Relaxed surfaces of WSSe (P-6)

Miller indices refer to the conventional cell with roughly a = 8.6 Å, c = 13.3 Å. A slab's termination, or an adsorbate's site, needn't be the most stable one. Unless it was free, the lattice is the bulk crystal's, which may come from another functional.

A (0001) slab (14 S, 14 Se and 14 W atoms), relaxed in r2SCAN+rVV10 with the first 14 atoms held:
42
Lattice="8.5498 0 0 -4.2749 7.4043 0 0 0 24.67" pbc="T T F"
S 3.673 0.7 10.455
S 0.611 1.759 10.462
S 6.107 2.831 10.455
S 3.044 3.873 10.455
S 0 4.936 10.464
S -3.057 5.996 10.462
S 2.447 7.054 10.462
Se 0 0 13.909
Se 3.045 1.063 13.919
Se 6.107 2.105 13.919
Se 0.611 3.178 13.911
Se 3.673 4.236 13.919
Se -1.828 5.287 13.911
Se 1.218 6.344 13.911
S 3.667 0.703 7.375
S 0.611 1.763 7.375
S 6.108 2.825 7.375
S 3.05 3.877 7.375
S 0 4.936 7.376
S -3.054 5.994 7.375
S 2.443 7.052 7.375
W 0 0 8.916
W 5.5 1.06 8.916
W 2.443 2.111 8.916
W -0.609 3.175 8.918
W 4.882 4.234 8.916
W 1.83 5.29 8.918
W -1.221 6.344 8.918
W 4.882 0.702 15.606
W -0.608 1.762 15.603
W 2.442 2.826 15.606
W 5.501 3.877 15.606
W 0 4.936 15.605
W 3.053 5.997 15.603
W -2.445 7.05 15.603
Se 0 0 17.294
Se 3.05 1.059 17.294
Se 6.108 2.112 17.294
Se 0.61 3.174 17.295
Se 3.667 4.234 17.294
Se -1.831 5.289 17.295
Se 1.221 6.346 17.295
